Relaxed point defects in Ag2CuPTe4 (I-4)

Each is one defect in a periodic cell, named by the atoms that it adds and removes. Nearby atoms may have rearranged, and its site needn't be the most stable one. Unless it was free, the lattice is the bulk crystal's, which may come from another functional.

Ag in place of one Te atom (Ag13Cu6P6Te23, charge -3), relaxed in r2SCAN+rVV10:
48
Lattice="-9.4095 3.1365 -5.7329 -3.1365 9.4095 5.7329 3.1365 9.4095 -5.7329" pbc="T T T"
Ag -6.356 10.054 -8.154
Te -7.986 7.628 -7.178
Te -4.214 11.215 -6.82
Te -7.536 14.252 -6.756
Cu -6.337 12.172 -6.161
Cu -6.496 6.197 -5.758
Ag -9.226 21.754 -5.746
Ag -9.433 15.859 -5.542
Ag -2.942 8.973 -5.392
Cu -6.311 18.38 -5.429
Ag -2.774 14.875 -5.234
Ag -5.455 14.435 -4.862
Te -5.278 8.073 -4.478
Te 1.34 7.786 -4.406
Te -1.287 10.896 -4.419
Te -7.691 11.154 -4.341
Te -7.745 4.696 -4.179
Te -7.952 17.39 -3.794
Ag -3.208 12.844 -3.383
Ag -3.274 6.602 -3.175
P -6.16 3.235 -2.896
P 0.125 9.461 -2.89
P -6.441 15.573 -2.879
P -6.464 9.574 -2.796
Ag -9.538 12.623 -2.775
Ag -9.305 6.58 -2.668
Te -4.656 11.036 -1.805
Te -1.485 14.259 -1.659
Te -4.44 4.54 -1.598
Te -1.599 8.109 -1.577
Te -4.747 16.934 -1.506
Te -1.457 1.607 -1.414
Te -10.761 10.53 -1.322
Te -7.869 14.291 -1.239
Te -7.646 7.436 -0.57
Cu -3.265 9.527 -0.247
Cu -3.096 15.537 -0.172
Ag 0.019 6.456 -0.103
Cu -2.97 3.107 -0.038
Ag -6.213 12.397 -0.024
Te -4.636 7.843 1.12
Te -8.145 10.955 1.302
Te -1.834 10.985 1.305
Te -1.647 4.794 1.377
Te -4.515 14.053 1.356
P -3.045 6.385 2.769
Ag -6.295 9.406 2.771
P -3.195 12.488 2.807

Ag in place of one Te atom (Ag13Cu6P6Te23, charge -1), relaxed in HSE06:
48
Lattice="-9.4095 3.1365 -5.7329 -3.1365 9.4095 5.7329 3.1365 9.4095 -5.7329" pbc="T T T"
Ag -6.57 9.628 -8.037
Te -7.796 14.082 -7.431
Te -4.335 11.204 -6.992
Te -8.235 7.56 -6.813
Cu -6.559 12.123 -6.465
Te -5.23 16.446 -6.444
Ag -8.791 10.211 -5.946
Ag -9.241 15.683 -5.69
Ag -2.978 9.157 -5.607
Cu -6.422 6.344 -5.521
Cu -6.51 18.389 -5.403
Ag -6.018 14.302 -4.886
Te -1.184 10.949 -4.565
Te -7.697 4.536 -4.273
Te 1.364 7.866 -4.279
Te -5.181 8.234 -4.345
Te -7.311 11.599 -4.105
Te -8.07 17.268 -3.748
Ag -9.371 6.635 -3.214
P -6.208 3.075 -2.979
Ag -3.303 6.564 -3.032
P 0 9.487 -2.98
Ag -3.304 18.76 -2.987
P -6.512 15.606 -2.767
P -6.377 9.71 -2.727
Ag -2.649 12.339 -2.738
Ag -9.513 12.724 -2.622
Te -4.473 4.347 -1.695
Te -1.472 1.579 -1.539
Te -1.523 8.166 -1.539
Te -4.621 10.953 -1.476
Te -1.367 14.363 -1.475
Te -4.776 16.884 -1.484
Te -10.84 10.543 -1.435
Te -7.86 14.415 -1.07
Ag -5.904 6.121 -0.339
Ag -12.438 12.335 -0.123
Cu -2.76 3.183 -0.046
Cu -3.164 9.439 -0.004
Cu -3.106 15.615 -0.027
Ag -6.241 12.496 0.065
Te -1.539 5.146 1.047
Te -8.192 10.903 1.198
Te -4.514 7.753 1.356
Te -1.752 11.068 1.42
Te -4.469 14.044 1.466
P -3.043 6.295 2.732
P -3.161 12.497 2.874

Ag in place of one Te atom (Ag13Cu6P6Te23, charge -2, atomic moments summing to 0.6 μB), relaxed in HSE06:
48
Lattice="-9.4095 3.1365 -5.7329 -3.1365 9.4095 5.7329 3.1365 9.4095 -5.7329" pbc="T T T"
Ag -6.531 9.756 -8.423
Te -4.269 10.902 -7.163
Te -7.998 7.613 -7.122
Te -7.297 14.111 -6.724
Cu -6.08 12.063 -6.006
Ag -9.361 9.651 -5.751
Cu -6.572 6.07 -5.721
Cu -6.306 18.539 -5.706
Ag -9.339 21.797 -5.73
Ag -9.254 15.677 -5.646
Ag -2.997 8.972 -5.409
Ag -2.988 15.063 -5.4
Ag -5.493 14.263 -4.596
Te -5.276 7.962 -4.461
Te 1.184 7.93 -4.406
Te -1.415 10.911 -4.383
Te -7.596 11.117 -4.227
Te -7.782 4.569 -4.111
Te -7.796 17.354 -4.017
Ag -3.241 12.959 -3.4
Ag -3.271 6.507 -3.113
P -6.211 3.096 -2.914
P 0.03 9.546 -2.864
P -6.3 9.524 -2.795
P -6.369 15.71 -2.833
Ag -9.419 12.772 -2.726
Ag -9.365 6.637 -2.641
Te -4.581 10.915 -1.675
Te -4.608 4.487 -1.619
Te -1.562 8.088 -1.595
Te -1.396 14.213 -1.565
Te -4.703 16.959 -1.454
Te -1.466 1.684 -1.437
Te -10.903 10.672 -1.437
Te -7.74 14.423 -1.188
Te -7.456 7.991 -1.134
Cu -3.174 9.423 -0.077
Ag -6.159 12.415 -0.053
Cu -3.055 15.499 -0.142
Cu -3.092 3.094 -0.047
Te -8.114 11.012 1.245
Te -1.706 4.803 1.344
Te -4.516 7.7 1.348
Te -1.791 11.054 1.365
Te -4.486 14.03 1.393
P -3.071 6.284 2.807
Ag -6.335 9.427 2.799
P -3.171 12.524 2.836

Ag in place of one Te atom (Ag13Cu6P6Te23, charge -3), relaxed in HSE06:
48
Lattice="-9.4095 3.1365 -5.7329 -3.1365 9.4095 5.7329 3.1365 9.4095 -5.7329" pbc="T T T"
Ag -6.334 10.183 -8.07
Te -8.062 7.437 -7.175
Te -7.584 14.361 -7.11
Te -4.156 11.347 -6.81
Cu -6.211 12.526 -6.179
Ag -9.239 9.741 -6.019
Cu -6.534 5.995 -5.738
Ag -9.316 15.784 -5.513
Ag -3.028 8.917 -5.413
Cu -6.483 18.234 -5.394
Ag -2.945 14.87 -5.157
Ag -5.813 15.19 -5.176
Te -5.549 8.305 -4.801
Te -1.085 10.694 -4.666
Te -7.664 11.401 -4.473
Te 1.372 7.717 -4.383
Te -7.789 4.721 -3.979
Te -8.056 17.367 -3.61
Ag -3.859 6.761 -3.231
Ag -2.642 12.298 -3.082
P -6.572 9.711 -3.002
Ag -3.292 18.643 -2.993
P -6.155 3.265 -2.856
P 0.049 9.273 -2.945
P -6.51 15.6 -2.807
Ag -9.523 12.633 -2.72
Ag -9.118 7 -2.347
Te -1.729 7.877 -1.857
Te -4.68 10.867 -1.804
Te -1.363 14.248 -1.632
Te -1.529 1.555 -1.537
Te -4.514 4.628 -1.547
Te -4.79 16.817 -1.449
Te -10.795 10.544 -1.262
Te -7.782 14.215 -1.158
Te -7.344 7.88 -0.329
Cu -3.194 9.3 -0.273
Cu -2.79 3.24 -0.076
Cu -3.088 15.424 -0.103
Ag -6.217 12.189 0.022
Ag -12.4 12.463 0.022
Te -1.8 10.908 1.281
Te -1.415 4.886 1.368
Te -4.433 7.633 1.372
Te -8.278 10.942 1.368
Te -4.521 13.877 1.385
P -3.192 12.351 2.748
P -2.894 6.277 2.805

Cu in place of one Te atom (Ag12Cu7P6Te23, charge -3), relaxed in r2SCAN+rVV10:
48
Lattice="-9.4095 3.1365 -5.7329 -3.1365 9.4095 5.7329 3.1365 9.4095 -5.7329" pbc="T T T"
Ag -6.631 9.873 -8.22
Ag -6.066 15.853 -8.164
Te -7.937 7.57 -7.091
Te -4.662 11.504 -6.968
Te -7.595 14.123 -6.652
Ag -3.137 9.499 -5.978
Cu -6.268 6.174 -5.797
Ag -9.263 9.701 -5.804
Cu -6.472 18.359 -5.468
Cu -5.65 13.146 -5.239
Ag -3.515 14.717 -5.217
Cu -6.041 15.652 -5.215
Te -4.884 7.938 -4.552
Te -7.275 11.2 -4.563
Te 1.265 7.87 -4.501
Te -1.281 10.906 -4.53
Te -7.62 4.791 -4.161
Te -8.042 17.295 -3.831
Ag -3.292 12.617 -3.368
P -6.314 9.405 -3.054
Ag -3.227 6.286 -3.007
Ag -9.374 12.364 -2.971
P -6.374 15.572 -2.981
P 0.034 9.457 -2.943
P -6.149 3.216 -2.837
Te -4.68 10.83 -1.731
Te -1.578 14.241 -1.691
Te -1.603 8.05 -1.581
Te -1.484 1.632 -1.458
Te -4.817 16.987 -1.5
Te -7.835 14.142 -1.418
Te -4.62 4.574 -1.292
Te -10.838 10.581 -1.336
Te -7.466 7.847 -0.541
Cu -3.188 15.563 -0.176
Cu -3.306 9.347 -0.135
Cu -2.873 3.185 -0.005
Ag -6.284 12.284 -0.035
Ag -12.328 12.486 0.037
Ag -0.131 12.666 0.052
Te -4.616 7.549 1.187
Te -1.842 10.89 1.315
Te -4.536 13.957 1.31
Te -8.192 10.868 1.38
Te -1.432 4.753 1.457
P -3.013 6.249 2.764
Ag -6.229 9.278 2.759
P -3.148 12.445 2.793

Cu in place of one Te atom (Ag12Cu7P6Te23, charge -1), loosely relaxed in r2SCAN+rVV10:
48
Lattice="-9.4095 3.1365 -5.7329 -3.1365 9.4095 5.7329 3.1365 9.4095 -5.7329" pbc="T T T"
Ag -6.439 9.502 -8.505
Te -4.581 11.124 -7.134
Te -7.898 7.601 -7.049
Te -7.488 14.047 -6.811
Cu -6.322 6.229 -5.659
Ag -9.266 9.641 -5.7
Cu -6.294 18.63 -5.741
Ag -3.016 9.454 -5.626
Ag -3.745 14.76 -5.621
Cu -5.641 12.777 -5.548
Cu -6.188 14.995 -4.761
Te 1.323 7.833 -4.448
Te -4.928 7.912 -4.362
Te -7.369 11.149 -4.401
Te -7.619 4.619 -4.212
Te -1.272 10.996 -4.225
Te -7.721 17.184 -4.201
Ag -3.837 12.994 -3.487
P -6.158 3.074 -2.857
Ag -3.179 6.272 -2.899
P 0.093 9.391 -2.879
Ag -9.311 12.528 -2.871
P -6.198 9.489 -2.846
Ag -9.225 6.443 -2.694
P -6.262 15.7 -2.694
Te -1.619 14.193 -1.721
Te -4.553 10.928 -1.611
Te -1.525 8.046 -1.503
Te -1.507 1.669 -1.423
Te -10.93 10.691 -1.432
Te -4.675 4.482 -1.337
Te -7.774 14.303 -1.262
Te -4.673 17.074 -1.311
Te -7.486 8.005 -1.126
Cu -3.235 9.367 -0.067
Ag -0.107 12.52 -0.103
Cu -3.088 15.503 -0.107
Cu -2.991 3.131 0.024
Ag -6.188 12.395 0.014
Ag -12.432 12.483 0.001
Te -4.589 7.532 1.148
Te -1.57 4.768 1.385
Te -8.045 10.904 1.358
Te -1.78 10.912 1.38
Te -4.466 14.009 1.426
P -3.104 6.241 2.753
Ag -6.139 9.26 2.766
P -3.106 12.466 2.867

Cu in place of one Te atom (Ag12Cu7P6Te23, charge -2, atomic moments summing to 0.7 μB), relaxed in r2SCAN+rVV10:
48
Lattice="-9.4095 3.1365 -5.7329 -3.1365 9.4095 5.7329 3.1365 9.4095 -5.7329" pbc="T T T"
Ag -6.608 9.818 -8.246
Ag -6.085 15.847 -8.232
Te -7.942 7.574 -7.075
Te -4.67 11.445 -6.969
Te -7.584 14.081 -6.699
Ag -3.144 9.476 -5.881
Cu -6.278 6.172 -5.793
Ag -9.273 9.705 -5.764
Cu -6.409 18.359 -5.564
Cu -5.616 13.174 -5.295
Ag -3.508 14.793 -5.161
Cu -6.08 15.656 -5.223
Te -4.942 7.927 -4.486
Te 1.266 7.861 -4.482
Te -1.274 10.916 -4.495
Te -7.297 11.254 -4.546
Te -7.608 4.741 -4.169
Te -7.985 17.308 -3.904
Ag -3.291 12.654 -3.363
Ag -3.255 6.223 -3.011
P -6.308 9.473 -3.005
P -6.338 15.623 -2.953
P 0.004 9.414 -2.922
Ag -9.388 12.408 -2.949
P -6.158 3.168 -2.827
Te -4.656 10.86 -1.703
Te -1.574 14.234 -1.662
Te -1.624 8.003 -1.592
Te -1.486 1.63 -1.451
Te -4.801 17.026 -1.459
Te -7.805 14.183 -1.422
Te -4.659 4.541 -1.282
Te -10.855 10.598 -1.348
Te -7.464 7.824 -0.722
Cu -3.185 15.565 -0.169
Cu -3.289 9.347 -0.149
Cu -2.889 3.18 -0.013
Ag -6.28 12.311 -0.034
Ag -12.347 12.481 0.042
Ag -0.096 12.617 0.05
Te -4.603 7.552 1.196
Te -1.843 10.887 1.323
Te -4.525 13.961 1.32
Te -1.465 4.758 1.441
Te -8.178 10.87 1.354
P -3.037 6.244 2.774
Ag -6.229 9.293 2.757
P -3.148 12.449 2.808

Cu in place of one Te atom (Ag12Cu7P6Te23, charge -4, atomic moments summing to 0.7 μB), loosely relaxed in r2SCAN+rVV10:
48
Lattice="-9.4095 3.1365 -5.7329 -3.1365 9.4095 5.7329 3.1365 9.4095 -5.7329" pbc="T T T"
Ag -6.62 9.841 -8.256
Ag -6.066 15.85 -8.143
Te -7.978 7.624 -7.039
Te -4.684 11.497 -6.998
Te -7.539 14.082 -6.622
Ag -3.105 9.531 -5.991
Cu -6.279 6.207 -5.814
Ag -9.299 9.741 -5.689
Cu -6.5 18.348 -5.505
Cu -5.545 13.147 -5.152
Cu -5.979 15.625 -5.242
Ag -3.441 14.749 -5.133
Te -4.821 7.913 -4.558
Te -7.214 11.204 -4.58
Te 1.261 7.865 -4.514
Te -1.31 10.942 -4.451
Te -7.612 4.796 -4.165
Te -8.111 17.334 -3.875
Ag -3.447 12.653 -3.37
P -6.297 9.364 -3.084
Ag -3.18 6.221 -3.022
Ag -9.359 12.348 -3.008
P -6.42 15.646 -3.033
P 0.032 9.447 -2.939
P -6.155 3.195 -2.848
Te -4.694 10.774 -1.706
Te -1.582 14.217 -1.676
Te -1.597 8.01 -1.579
Te -1.483 1.612 -1.469
Te -7.855 14.167 -1.456
Te -4.811 16.99 -1.518
Te -10.84 10.586 -1.359
Te -4.625 4.557 -1.315
Te -7.468 7.865 -0.554
Cu -3.188 15.562 -0.179
Cu -3.322 9.282 -0.149
Ag -6.325 12.285 -0.076
Cu -2.885 3.156 -0.008
Ag -12.322 12.486 0.043
Ag -0.129 12.603 0.014
Te -4.645 7.529 1.199
Te -1.866 10.845 1.299
Te -4.54 13.93 1.267
Te -8.209 10.858 1.353
Te -1.446 4.726 1.474
Ag -6.248 9.298 2.747
P -3.031 6.224 2.778
P -3.139 12.436 2.79

Cu in place of one Te atom (Ag12Cu7P6Te23, charge -1), loosely relaxed in HSE06:
48
Lattice="-9.4095 3.1365 -5.7329 -3.1365 9.4095 5.7329 3.1365 9.4095 -5.7329" pbc="T T T"
Ag -6.474 9.514 -8.517
Te -4.532 11.1 -7.163
Te -7.938 7.573 -7.075
Te -7.472 14.013 -6.823
Cu -6.306 18.64 -5.76
Cu -6.326 6.211 -5.665
Ag -9.283 9.638 -5.709
Ag -3.769 14.761 -5.719
Ag -3.016 9.433 -5.593
Cu -5.647 12.72 -5.579
Cu -6.203 14.965 -4.765
Te 1.287 7.898 -4.401
Te -4.967 7.931 -4.344
Te -7.368 11.086 -4.348
Te -7.612 4.579 -4.2
Te -1.284 10.981 -4.204
Te -7.677 17.183 -4.145
Ag -3.831 13.006 -3.463
P -6.17 3.055 -2.878
Ag -3.18 6.276 -2.89
Ag -9.299 12.558 -2.861
P 0.076 9.434 -2.849
P -6.188 9.49 -2.834
Ag -9.228 6.455 -2.664
P -6.236 15.731 -2.683
Te -1.557 14.196 -1.713
Te -4.566 10.915 -1.615
Te -1.488 1.684 -1.454
Te -1.509 8.073 -1.499
Te -10.988 10.676 -1.482
Te -4.724 4.452 -1.387
Te -7.722 14.343 -1.265
Te -4.676 17.073 -1.302
Te -7.448 8.08 -1.177
Ag -0.052 12.521 -0.099
Cu -3.051 15.514 -0.098
Cu -3.016 3.109 0.024
Cu -3.221 9.371 -0.023
Ag -6.181 12.408 0.006
Ag -12.453 12.472 0.002
Te -4.58 7.479 1.158
Te -8.058 10.934 1.349
Te -1.609 4.781 1.392
Te -1.777 10.969 1.408
Te -4.442 13.99 1.436
P -3.11 6.231 2.747
Ag -6.143 9.247 2.746
P -3.112 12.477 2.87

Cu in place of one Te atom (Ag12Cu7P6Te23, charge -3), relaxed in HSE06:
48
Lattice="-9.4095 3.1365 -5.7329 -3.1365 9.4095 5.7329 3.1365 9.4095 -5.7329" pbc="T T T"
Ag -6.641 9.929 -8.102
Ag -6.032 15.955 -8.124
Te -8.043 7.509 -7.103
Te -4.581 11.553 -6.945
Te -7.547 14.126 -6.667
Ag -3.141 9.45 -6.038
Cu -6.291 6.162 -5.785
Ag -9.419 15.835 -5.636
Cu -6.612 18.379 -5.452
Cu -5.688 13.117 -5.22
Ag -3.464 14.791 -5.241
Cu -6.076 15.647 -5.199
Te -1.209 10.833 -4.655
Te -4.927 7.975 -4.595
Te -7.275 11.121 -4.599
Te 1.281 7.872 -4.442
Te -7.662 4.794 -4.125
Te -8.051 17.303 -3.672
Ag -3.065 12.438 -3.29
Ag -3.246 6.309 -3.069
P -6.337 9.371 -3.076
P 0.034 9.475 -2.983
Ag -9.336 12.382 -3.021
Ag -3.17 18.616 -3.029
P -6.403 15.573 -2.92
P -6.178 3.258 -2.847
Te -4.754 10.818 -1.765
Te -1.608 8.098 -1.682
Te -1.469 14.237 -1.691
Te -1.519 1.616 -1.537
Te -4.823 16.897 -1.481
Te -4.662 4.595 -1.355
Te -10.878 10.605 -1.369
Te -7.822 14.149 -1.402
Te -7.493 7.954 -0.361
Cu -3.33 9.367 -0.168
Cu -3.095 15.53 -0.151
Ag 0.064 6.615 -0.124
Cu -2.834 3.234 -0.032
Ag -6.321 12.253 -0.003
Ag -12.384 12.518 0.026
Te -4.525 7.493 1.239
Te -1.825 10.927 1.296
Te -4.502 13.896 1.306
Te -8.277 10.889 1.405
Te -1.407 4.794 1.456
P -2.969 6.236 2.763
P -3.159 12.407 2.777

Cu in place of one Te atom (Ag12Cu7P6Te23, charge -2, atomic moments summing to 0.7 μB), relaxed in HSE06:
48
Lattice="-9.4095 3.1365 -5.7329 -3.1365 9.4095 5.7329 3.1365 9.4095 -5.7329" pbc="T T T"
Ag -6.741 9.8 -8.04
Te -8.078 7.48 -6.979
Te -4.538 11.347 -6.999
Te -7.596 14.157 -6.956
Ag -3.109 9.321 -5.829
Ag -9.245 9.84 -5.836
Cu -6.286 6.154 -5.735
Cu -5.757 13.07 -5.63
Ag -9.26 15.784 -5.563
Cu -6.529 18.379 -5.499
Ag -3.563 14.776 -5.297
Cu -6.211 15.595 -5.198
Te -1.153 10.82 -4.614
Te -5.058 8.025 -4.453
Te -7.309 11.276 -4.502
Te 1.297 7.843 -4.387
Te -7.634 4.651 -4.174
Te -8.007 17.378 -3.693
Ag -3.334 6.302 -3.011
Ag -2.755 12.399 -3.041
P -6.176 3.13 -2.875
P 0.017 9.404 -2.938
P -6.328 9.574 -2.948
Ag -9.379 12.507 -2.945
P -6.406 15.64 -2.91
Ag -9.221 6.574 -2.671
Te -4.65 10.922 -1.686
Te -1.627 8.067 -1.644
Te -1.388 14.278 -1.558
Te -1.514 1.612 -1.538
Te -4.784 16.916 -1.491
Te -4.719 4.508 -1.361
Te -10.876 10.625 -1.412
Te -7.775 14.234 -1.362
Te -7.633 7.756 -0.692
Cu -2.856 3.235 -0.086
Cu -3.311 9.373 -0.104
Cu -3.123 15.528 -0.119
Ag -6.26 12.345 0.008
Ag -12.426 12.461 -0.009
Te -4.574 7.468 1.196
Te -1.489 4.88 1.343
Te -8.209 10.897 1.321
Te -1.818 10.98 1.31
Te -4.505 13.964 1.4
Ag -6.287 9.231 2.684
P -3.014 6.268 2.752
P -3.156 12.44 2.816

Cu in place of one Te atom (Ag12Cu7P6Te23, charge -4, atomic moments summing to 0.6 μB), relaxed in HSE06:
48
Lattice="-9.4095 3.1365 -5.7329 -3.1365 9.4095 5.7329 3.1365 9.4095 -5.7329" pbc="T T T"
Ag -6.729 9.928 -8.151
Ag -6.035 15.915 -8.09
Te -8.108 7.487 -7.094
Te -4.614 11.528 -7.05
Te -7.484 14.066 -6.59
Ag -3.084 9.525 -6.072
Cu -6.266 6.172 -5.839
Ag -9.349 9.786 -5.787
Ag -9.354 15.81 -5.601
Cu -6.606 18.368 -5.427
Cu -5.963 15.602 -5.215
Cu -5.512 13.092 -5.142
Ag -3.383 14.769 -5.127
Te -4.874 7.97 -4.658
Te -7.195 11.106 -4.631
Te 1.216 7.899 -4.486
Te -1.309 10.921 -4.511
Te -7.649 4.82 -4.159
Te -8.123 17.397 -3.653
Ag -3.39 12.578 -3.359
Ag -3.241 6.288 -3.115
P -6.327 9.3 -3.115
Ag -9.287 12.347 -3.062
P 0.009 9.488 -2.97
P -6.456 15.683 -2.973
Ag -3.214 18.603 -3.027
P -6.181 3.264 -2.875
Te -4.762 10.721 -1.754
Te -1.611 8.057 -1.687
Te -1.428 14.182 -1.663
Te -1.555 1.579 -1.531
Te -7.804 14.161 -1.469
Te -4.827 16.886 -1.467
Te -4.661 4.605 -1.389
Te -10.846 10.604 -1.378
Te -7.471 7.973 -0.344
Cu -3.079 15.486 -0.182
Cu -3.327 9.307 -0.149
Ag -6.317 12.243 -0.065
Cu -2.896 3.189 -0.008
Ag -12.369 12.502 0.03
Te -4.544 7.466 1.27
Te -1.839 10.912 1.295
Te -4.509 13.873 1.281
Te -8.266 10.91 1.372
Te -1.409 4.766 1.467
P -2.966 6.208 2.795
P -3.198 12.373 2.78

Cu in place of one P atom (Ag12Cu7P5Te24, charge -4), relaxed in r2SCAN+rVV10:
48
Lattice="-9.4095 3.1365 -5.7329 -3.1365 9.4095 5.7329 3.1365 9.4095 -5.7329" pbc="T T T"
Ag -6.269 12.497 -11.367
Ag -6.08 9.275 -8.597
P -3.088 12.472 -8.597
Ag -6.369 15.723 -8.414
Te -7.848 7.659 -7.137
Te -4.654 11.143 -7.118
Te -7.903 13.909 -6.954
Cu -6.443 6.13 -5.697
Ag -3.1 9.365 -5.731
Ag -9.37 9.466 -5.733
Cu -0.002 12.544 -5.719
Cu -6.21 12.552 -5.714
Ag -3.149 15.632 -5.699
Te -4.956 7.792 -4.44
Te -7.597 17.185 -4.43
Te -1.344 10.917 -4.296
Te -7.589 10.954 -4.309
Te -4.929 14.159 -4.307
Te 1.426 7.809 -4.171
Te -7.735 4.652 -4.135
Ag -3.108 6.189 -3.014
P -6.249 9.349 -2.906
Ag -3.207 12.517 -2.946
Ag -9.398 12.725 -2.924
P 0.027 9.399 -2.841
Cu -6.29 15.697 -2.834
Ag -3.115 18.807 -2.726
Te -1.584 7.987 -1.483
Te -10.979 10.924 -1.511
Te -1.668 14.415 -1.52
Te -1.495 1.74 -1.355
Te -4.683 4.522 -1.414
Te -4.784 10.8 -1.402
Te -7.87 14.354 -1.386
Te -4.726 17.05 -1.411
Te -7.804 8.072 -1.331
Cu -3.2 9.359 -0.096
Cu -9.52 9.484 -0.08
Ag -0.05 12.743 -0.128
Ag -6.376 12.594 0.016
Cu -3.122 15.815 0.033
Te -1.769 11.027 1.219
Te -4.423 14.033 1.27
Te -1.704 4.711 1.391
Te -4.495 7.804 1.406
Te -8.007 10.897 1.413
P -3.088 12.495 2.825
P -3.104 6.288 2.855

Cu in place of one P atom (Ag12Cu7P5Te24, charge -2, atomic moments summing to 1.5 μB), relaxed in r2SCAN+rVV10:
48
Lattice="-9.4095 3.1365 -5.7329 -3.1365 9.4095 5.7329 3.1365 9.4095 -5.7329" pbc="T T T"
Ag -6.27 12.555 -11.418
Ag -6.191 9.349 -8.632
P -3.132 12.525 -8.579
Ag -6.339 15.717 -8.454
Te -7.827 7.625 -7.115
Te -4.621 11.114 -7.122
Te -7.889 13.896 -6.982
Cu -6.319 6.121 -5.755
Cu -6.415 18.866 -5.755
Ag -9.362 9.425 -5.721
Ag -3.04 9.361 -5.694
Cu -6.199 12.52 -5.732
Cu -0.007 12.527 -5.741
Ag -3.157 15.614 -5.733
Te -4.945 7.828 -4.45
Te -7.629 17.179 -4.359
Te 1.403 7.857 -4.266
Te -7.59 10.937 -4.309
Te -1.325 10.927 -4.273
Te -4.917 14.127 -4.313
Te -7.689 4.676 -4.203
Ag -3.118 6.274 -2.98
P -6.269 9.354 -2.879
Ag -3.183 12.526 -2.931
Ag -9.402 12.6 -2.872
P 0.039 9.389 -2.823
Cu -6.245 15.695 -2.837
Te -11.03 10.853 -1.479
Te -7.819 14.288 -1.462
Te -1.614 14.359 -1.461
Te -4.693 17.101 -1.473
Te -1.508 1.778 -1.42
Te -4.688 4.517 -1.43
Te -1.56 8.016 -1.417
Te -4.76 10.782 -1.402
Te -7.837 8.076 -1.299
Cu -3.173 9.406 -0.023
Ag -6.346 12.544 0
Ag -0.043 12.65 -0.023
Cu -3.138 15.792 -0.027
Te -4.472 14.079 1.277
Te -1.756 4.726 1.389
Te -4.52 7.792 1.385
Te -8.093 10.982 1.396
Te -1.783 11.032 1.36
P -3.148 6.266 2.849
P -3.116 12.567 2.833
Ag -6.263 9.448 2.91

Cu in place of one P atom (Ag12Cu7P5Te24), relaxed in r2SCAN+rVV10:
48
Lattice="-9.4095 3.1365 -5.7329 -3.1365 9.4095 5.7329 3.1365 9.4095 -5.7329" pbc="T T T"
Ag -6.237 9.42 -8.62
P -3.152 12.587 -8.554
Ag -6.322 15.714 -8.465
Te -7.815 7.65 -7.124
Te -4.626 11.138 -7.104
Te -7.896 13.915 -6.99
Cu -6.29 6.161 -5.779
Ag -9.412 3.191 -5.702
Ag -9.352 9.421 -5.698
Ag -3.041 9.391 -5.672
Cu -6.218 12.536 -5.698
Cu -0.003 12.535 -5.732
Ag -3.168 15.623 -5.719
Cu -6.431 18.845 -5.699
Te -4.934 7.851 -4.44
Te 1.388 7.908 -4.296
Te -7.597 10.937 -4.282
Te -1.326 10.946 -4.264
Te -4.931 14.147 -4.283
Te -7.662 17.186 -4.304
Te -7.678 4.716 -4.24
Ag -3.125 6.291 -2.97
P -6.281 9.358 -2.85
Ag -3.181 12.539 -2.918
P -0.008 15.669 -2.869
P 0.021 9.405 -2.789
Ag -9.443 12.556 -2.849
Cu -6.257 15.712 -2.788
Te -7.83 14.257 -1.484
Te -4.689 17.144 -1.481
Te -1.519 1.809 -1.437
Te -4.688 4.543 -1.399
Te -1.551 8.008 -1.398
Te -11.046 10.835 -1.423
Te -4.757 10.79 -1.397
Te -1.614 14.363 -1.434
Te -7.855 8.074 -1.28
Cu -3.176 9.4 -0.014
Ag -6.357 12.513 0.004
Ag -0.063 12.639 0.029
Cu -3.142 15.801 -0.028
Te -4.493 14.091 1.272
Te -1.754 4.73 1.396
Te -4.537 7.801 1.419
Te -8.128 11.014 1.414
Te -1.795 11.019 1.392
P -3.118 12.592 2.839
Ag -6.276 9.483 2.877

Cu in place of one P atom (Ag12Cu7P5Te24, charge +2), relaxed in r2SCAN+rVV10:
48
Lattice="-9.4095 3.1365 -5.7329 -3.1365 9.4095 5.7329 3.1365 9.4095 -5.7329" pbc="T T T"
Ag -6.277 12.556 -11.389
Ag -6.276 9.363 -8.624
P -3.121 12.548 -8.567
Ag -6.346 15.673 -8.481
Te -7.815 7.612 -7.098
Te -4.631 11.105 -7.146
Te -7.893 13.888 -6.963
Cu -6.241 6.131 -5.754
Cu -6.387 18.834 -5.777
Ag -9.375 9.42 -5.693
Ag -3.017 9.418 -5.662
Cu -6.17 12.521 -5.706
Ag -3.136 15.602 -5.731
Te -4.919 7.875 -4.455
Te 1.37 7.88 -4.29
Te -7.572 10.927 -4.322
Te -1.299 10.984 -4.273
Te -4.915 14.147 -4.306
Te -7.633 17.225 -4.346
Te -7.663 4.69 -4.241
Ag -3.141 6.266 -3.008
Ag -9.414 12.524 -2.902
Ag -3.193 12.519 -2.945
Cu -6.276 15.71 -2.85
Ag -3.186 18.863 -2.864
P -6.247 9.357 -2.843
P 0.006 9.393 -2.781
Te -7.813 14.261 -1.519
Te -1.634 14.36 -1.485
Te -4.73 17.107 -1.458
Te -1.498 1.742 -1.432
Te -4.656 4.531 -1.413
Te -1.569 7.983 -1.426
Te -11.046 10.841 -1.439
Te -4.735 10.801 -1.391
Te -7.83 8.032 -1.331
Cu -3.081 3.119 -0.033
Cu -3.147 9.391 -0.007
Ag -6.36 12.528 -0.012
Ag -0.078 12.681 0.01
Cu -3.15 15.784 -0.034
Te -4.476 14.065 1.274
Te -1.742 4.724 1.403
Te -4.549 7.807 1.408
Te -8.101 10.989 1.376
Te -1.76 11.031 1.385
P -3.15 6.27 2.845
P -3.127 12.559 2.85
